Relaxed surfaces of AgLa3SnSe7 (P63)

Miller indices refer to the conventional cell with roughly a = 10.9 Å, c = 6.3 Å. A slab's termination, or an adsorbate's site, needn't be the most stable one. Unless it was free, the lattice is the bulk crystal's, which may come from another functional.

A (10-10) slab (4 Ag, 12 La, 28 Se and 4 Sn atoms), relaxed in r2SCAN+rVV10:
48
Lattice="6.2604 0 0 0 10.839 0 0 0 34.1286" pbc="T T F"
Se 1.301 2.013 7.852
Se 1.262 8.598 8.331
Sn 2.195 0.021 9.091
Se 4.687 10.788 9.24
La 2.578 6.002 9.27
Se 5.829 5.67 9.626
La 5.942 2.536 10.29
Se 2.899 3.444 10.797
La 5.882 8.63 11.031
Se 1.258 0.247 11.519
Se 2.837 7.752 11.486
Ag 6.127 5.407 12.205
Ag 3.063 5.386 12.432
Se 4.316 10.492 13.214
Se 6.031 3.072 13.308
La 2.753 2.239 13.609
Se 5.997 7.387 13.853
La 2.727 8.072 14.516
Se 2.874 5.055 14.939
Se 1.589 -0.001 15.523
Sn 5.364 10.823 15.503
La 5.89 4.929 15.693
Se 4.311 2.137 16.351
Se 4.309 8.999 16.939
Se 1.179 7.259 17.19
Se 1.18 3.283 17.778
La 2.76 0.491 18.435
Sn 2.234 5.436 18.626
Se 4.719 5.42 18.606
Se 6.004 0.365 19.19
La 5.857 8.186 19.613
Se 2.867 8.871 20.276
La 5.883 3.18 20.52
Se 2.901 2.347 20.82
Se 1.186 5.766 20.914
Ag 6.193 0.034 21.697
Ag 2.997 0.012 21.924
Se 4.388 5.172 22.61
Se 5.967 8.507 22.642
La 2.751 7.628 23.097
Se 6.029 1.975 23.332
La 2.812 2.884 23.838
Se 2.699 10.589 24.502
Se 1.557 5.471 24.888
La 5.708 10.257 24.859
Sn 5.325 5.398 25.038
Se 4.392 7.661 25.798
Se 4.432 3.407 26.276

A (10-10) slab (4 Ag, 12 La, 28 Se and 4 Sn atoms), relaxed in r2SCAN+rVV10:
48
Lattice="6.2604 0 0 0 10.839 0 0 0 34.4137" pbc="T T F"
Ag 0.813 10.766 8.258
Se 4.102 5.16 8.609
Se 6.161 8.435 8.814
Se 6.081 2.065 9.243
La 2.696 7.767 9.431
La 2.623 2.703 9.982
Se 2.96 10.613 10.128
Sn 5.218 5.42 10.868
Se 1.448 5.424 11.013
La 5.822 10.446 11.122
Se 4.304 7.572 11.932
Se 4.243 3.602 12.365
Se 1.138 1.839 12.65
Se 1.143 8.71 13.15
La 2.667 5.888 13.873
Se 4.672 0.007 14.066
Sn 2.188 10.838 14.062
Se 5.957 5.746 14.696
La 5.826 2.745 15.12
Se 2.834 3.389 15.667
La 5.827 8.567 15.92
Se 2.829 7.783 16.229
Se 1.138 0.309 16.363
Ag 3.062 5.425 17.2
Ag 6.192 5.414 17.214
Se 4.268 10.529 18.051
Se 5.959 3.056 18.185
La 2.697 2.272 18.493
Se 5.964 7.45 18.747
La 2.696 8.094 19.293
Se 2.826 5.093 19.718
Se 1.542 10.832 20.348
Sn 5.318 0.001 20.352
La 5.798 4.951 20.541
Se 4.273 2.129 21.263
Se 4.268 9 21.764
Se 1.113 7.237 22.048
Se 1.174 3.266 22.482
La 2.692 0.393 23.292
Se 4.578 5.415 23.4
Sn 2.088 5.419 23.545
Se 6.09 0.226 24.286
La 5.753 8.136 24.431
La 5.826 3.072 24.982
Se 2.951 8.774 25.171
Se 3.031 2.404 25.6
Se 0.971 5.679 25.805
Ag 3.943 0.073 26.155

A (0001) slab (8 Ag, 24 La, 56 Se and 8 Sn atoms), relaxed in r2SCAN+rVV10 with the first 40 atoms held:
96
Lattice="10.839 0 0 0 18.7737 0 0 0 28.1609" pbc="T T F"
Sn 5.419 3.129 11.997
Sn 0 12.516 11.997
La 10.361 3.357 12.512
La 2.751 7.294 12.512
La 8.566 8.123 12.512
La 4.941 12.744 12.512
La 8.171 16.681 12.512
La 3.147 17.509 12.512
Se 8.484 0.973 12.649
Se 2.02 1.553 12.649
Se 5.754 6.861 12.649
Se 3.065 10.36 12.649
Se 7.439 10.939 12.649
Se 0.335 16.248 12.649
Ag 0 0 12.882
Ag 5.419 9.387 12.882
Se 1.832 4.836 14.08
Se 8.692 5.382 14.08
Se 0.315 8.555 14.08
Se 7.252 14.223 14.08
Se 3.272 14.769 14.08
Se 5.735 17.942 14.08
Se 5.419 3.129 14.483
Se 0 12.516 14.483
Sn 0 6.258 15.127
Sn 5.419 15.645 15.127
La 7.692 1.264 15.642
La 2.668 2.093 15.642
La 5.898 6.03 15.642
La 2.273 10.651 15.642
La 8.088 11.48 15.642
La 0.478 15.416 15.642
Se 10.504 2.526 15.779
Se 3.4 7.834 15.779
Se 7.774 8.414 15.779
Se 5.085 11.912 15.779
Se 8.819 17.221 15.779
Se 2.355 17.801 15.779
Ag 0 0 16.012
Ag 5.419 9.387 16.012
Se 8.488 13.855 7.53
Se 2.026 4.589 7.646
Se 8.34 4.679 7.74
Se 5.319 3.228 7.982
Se 10.558 12.735 8.071
Sn 10.661 4.94 8.734
Sn 6.676 15.675 8.727
La 7.625 1.962 9.243
La 2.863 2.167 9.357
La 5.82 5.903 9.368
Se 7.786 8.318 9.54
La 8.176 11.384 9.537
Se 5.198 11.907 9.543
La 0.059 15.379 9.518
Se 2.279 17.548 9.506
Se 8.567 17.497 9.476
Se 3.359 7.925 9.562
Se 10.603 2.412 9.675
La 2.516 10.703 9.726
Ag 5.482 9.345 9.799
Ag 0.07 18.649 9.998
Se 2.097 13.492 10.849
Se 5.215 0.843 10.85
Se 10.613 10.18 10.922
Se 3.557 4.555 11.009
Se 10.806 6.15 11.031
Se 7.554 4.203 11.142
Se 8.865 13.876 11.136
Se 5.591 15.56 11.087
Se 5.083 0.887 17.244
Se 10.551 10.328 17.242
Se 2.06 13.338 17.211
Se 9.076 13.868 17.226
Se 7.443 3.919 17.31
Se 3.612 4.541 17.316
Se 5.472 15.574 17.59
Se 10.054 5.985 17.696
La 10.118 2.975 18.582
La 3.18 7.232 18.578
La 8.586 8.625 18.594
La 4.613 12.78 18.618
La 8.298 16.484 18.581
La 3.298 17.559 18.713
Sn 5.345 3.029 18.83
Sn 0.004 12.589 18.807
Se 0.485 16.177 18.815
Se 8.422 0.69 18.876
Se 1.854 1.616 18.885
Se 6.065 7.015 18.894
Se 3.02 10.186 18.854
Se 7.271 11.255 18.868
Ag 5.455 9.5 18.994
Ag 0.018 18.634 18.972
Se 0.249 6.908 19.633
Se 5.761 16.989 20.514
Se 4.123 15.241 20.582

A (10-12) slab (8 Ag, 24 La, 56 Se and 8 Sn atoms), relaxed in r2SCAN+rVV10 with the first 35 atoms held:
96
Lattice="10.839 0 0 0 19.79 0 0 0 27.3549" pbc="T T F"
La 10.361 6.03 11.472
La 8.088 14.726 11.872
Se 5.085 15.18 11.865
La 2.273 13.94 12.134
Se 2.02 4.362 12.173
Se 8.692 8.447 12.319
Se 8.484 3.812 12.356
Se 5.419 19.3 12.424
Se 1.832 7.929 12.492
Se 9.007 17.554 12.582
Se 2.147 17.036 12.755
La 3.147 1.646 12.934
Ag 0 2.962 12.885
Ag 5.419 12.857 12.885
Sn 0 9.609 13.035
Se 7.774 11.861 12.972
La 8.171 0.86 13.196
Se 3.4 11.311 13.155
Se 5.419 6.437 13.414
Se 0.335 0.493 13.463
La 5.898 9.556 13.596
Se 10.524 14.025 13.759
Sn 0 16.536 14.025
Se 5.735 2.553 14.285
La 4.941 16.915 14.441
La 2.668 5.821 14.841
Se 10.504 6.275 14.834
La 7.692 5.035 15.103
Se 7.439 15.247 15.142
Se 3.065 14.697 15.326
Se 3.272 19.333 15.289
Se 0 10.396 15.394
Se 7.252 18.814 15.462
Se 3.587 8.649 15.552
Se 7.567 8.131 15.725
Se 10.488 10.911 7.83
Sn 0.631 13.555 8.231
Se 5.743 1.024 8.269
Se 10.638 4.353 8.94
Se 0.11 8.844 8.94
La 5.169 15.169 8.95
Se 7.498 13.285 9.237
Se 3.319 17.44 9.197
La 2.694 3.768 9.33
Se 3.089 12.864 9.296
Se 3.452 6.681 9.449
Se 7.285 17.068 9.385
La 7.752 3.037 9.456
Se 7.627 6.119 9.595
Sn 5.447 18.83 9.821
Ag 5.471 11.958 10.048
Se 2.309 0.956 10.14
Ag 0.012 2.061 10.063
La 8.544 10.529 10.13
Se 0.028 15.148 10.248
Se 8.911 0.454 10.279
La 2.685 9.838 10.352
Se 5.661 9.467 10.525
La 0.489 18.444 10.734
Se 5.178 3.376 10.904
Sn 5.456 5.962 10.892
Se 0.298 11.527 11.395
Se 2.396 2.902 15.75
Ag 0.015 3.899 15.74
Ag 5.413 13.826 15.808
Se 8.938 2.201 15.953
La 8.689 12.568 16.011
Sn 5.427 0.755 16.105
Se 5.791 11.347 16.25
La 2.647 11.654 16.392
Se 10.826 17.237 16.416
La 0.594 0.485 16.646
Se 5.17 5.324 16.774
Sn 5.43 7.883 17.171
La 10.287 8.075 17.379
Se 0.32 13.471 17.405
La 7.871 16.758 17.627
Se 4.902 17.141 17.76
Se 1.954 6.337 17.919
La 2.249 15.713 17.939
Se 8.446 5.413 18.235
La 3.172 3.777 18.376
Se 8.781 10.493 18.397
Se 5.564 1.672 18.485
Ag 0.038 4.825 18.507
Se 1.599 9.877 18.538
Ag 5.399 14.8 18.612
La 8.581 2.548 18.743
Se 7.815 14.034 18.793
Se 9.459 19.187 18.896
La 6.091 11.556 19.098
Se 3.524 13.162 19.073
Se 0.662 2.42 19.178
Se 0.916 18.605 19.243
Se 5.403 8.675 19.506
Sn 0.06 11.786 19.536

A (10-11) slab (4 Ag, 12 La, 28 Se and 4 Sn atoms), relaxed in r2SCAN+rVV10 with the first 21 atoms held:
48
Lattice="10.839 0 0 5.4195 11.283 0 0 0 26.7079" pbc="T T F"
Ag 10.839 6.933 11.479
Sn 5.419 10.782 11.611
Se 13.194 5.994 11.826
La 10.361 11.257 11.913
Se 5.104 8.289 12.015
Se 3.272 2.529 12.094
Se 8.819 5.512 12.147
Se 7.252 2.075 12.397
Sn 5.419 3.838 12.479
La 11.317 3.935 13.034
Se 12.859 9.832 13.028
Se 8.484 9.35 13.35
Se 10.839 0.878 13.68
Ag 10.839 8.67 14.084
Se 5.419 5.218 14.548
La 13.986 7.413 14.477
La 8.171 6.723 14.937
Se 5.085 1.095 15.093
La 8.088 0.659 15.219
Se 9.007 3.575 15.16
Se 11.174 6.439 15.291
Se 13.462 6.352 8.101
Se 8.595 5.752 8.406
Ag 11.047 5.969 8.755
Se 5.368 1.683 9.163
La 3.256 3.763 9.405
La 7.903 3.12 9.718
Se 11.044 3.536 9.732
Se 10.572 8.85 9.786
Se 9.012 0.071 9.9
La 13.495 8.48 10.184
Se 7.546 10.871 10.206
Se 5.723 5.225 10.352
La 7.799 7.796 10.552
Se 2.099 2.99 15.644
Se 5.709 8.592 15.582
La 7.492 11.045 15.715
Ag 10.766 10.318 16.547
La 4.819 3.706 16.88
Se 13.154 9.491 16.893
Sn 10.755 3.168 17.03
Se 10.397 0.679 17.374
Se 8.87 8.863 17.389
Se 3.302 6.072 17.47
Se 7.062 5.43 17.621
La 11.412 7.365 17.959
Sn 5.509 7.559 18.066
Se 10.784 4.647 19.015

A (10-11) slab (4 Ag, 12 La, 28 Se and 4 Sn atoms), relaxed in r2SCAN+rVV10 with the first 21 atoms held:
48
Lattice="10.839 0 0 5.4195 11.283 0 0 0 26.7079" pbc="T T F"
Ag 10.839 6.933 11.479
Sn 5.419 10.782 11.611
Se 13.194 5.994 11.826
La 10.361 11.257 11.913
Se 5.104 8.289 12.015
Se 3.272 2.529 12.094
Se 8.819 5.512 12.147
Se 7.252 2.075 12.397
Sn 5.419 3.838 12.479
La 11.317 3.935 13.034
Se 12.859 9.832 13.028
Se 8.484 9.35 13.35
Se 10.839 0.878 13.68
Ag 10.839 8.67 14.084
Se 5.419 5.218 14.548
La 13.986 7.413 14.477
La 8.171 6.723 14.937
Se 5.085 1.095 15.093
La 8.088 0.659 15.219
Se 9.007 3.575 15.16
Se 11.174 6.439 15.291
Se 13.447 6.346 8.091
Se 8.573 5.775 8.385
Ag 11.046 5.867 8.751
Se 5.382 1.715 9.188
La 3.234 3.785 9.414
La 7.945 3.165 9.729
Se 8.998 0.066 9.912
Se 11.068 3.45 9.862
Se 10.57 8.908 9.858
La 13.481 8.473 10.171
Se 7.541 10.874 10.206
Se 5.72 5.229 10.363
La 7.809 7.796 10.53
Se 5.709 8.595 15.581
Se 2.105 2.992 15.656
La 7.501 11.055 15.703
Ag 10.769 10.319 16.548
La 4.823 3.692 16.869
Se 13.156 9.488 16.9
Sn 10.753 3.166 17.033
Se 10.4 0.676 17.375
Se 8.867 8.867 17.388
Se 3.303 6.061 17.481
Se 7.071 5.43 17.628
La 11.405 7.367 17.957
Sn 5.506 7.541 18.041
Se 10.778 4.648 19.015
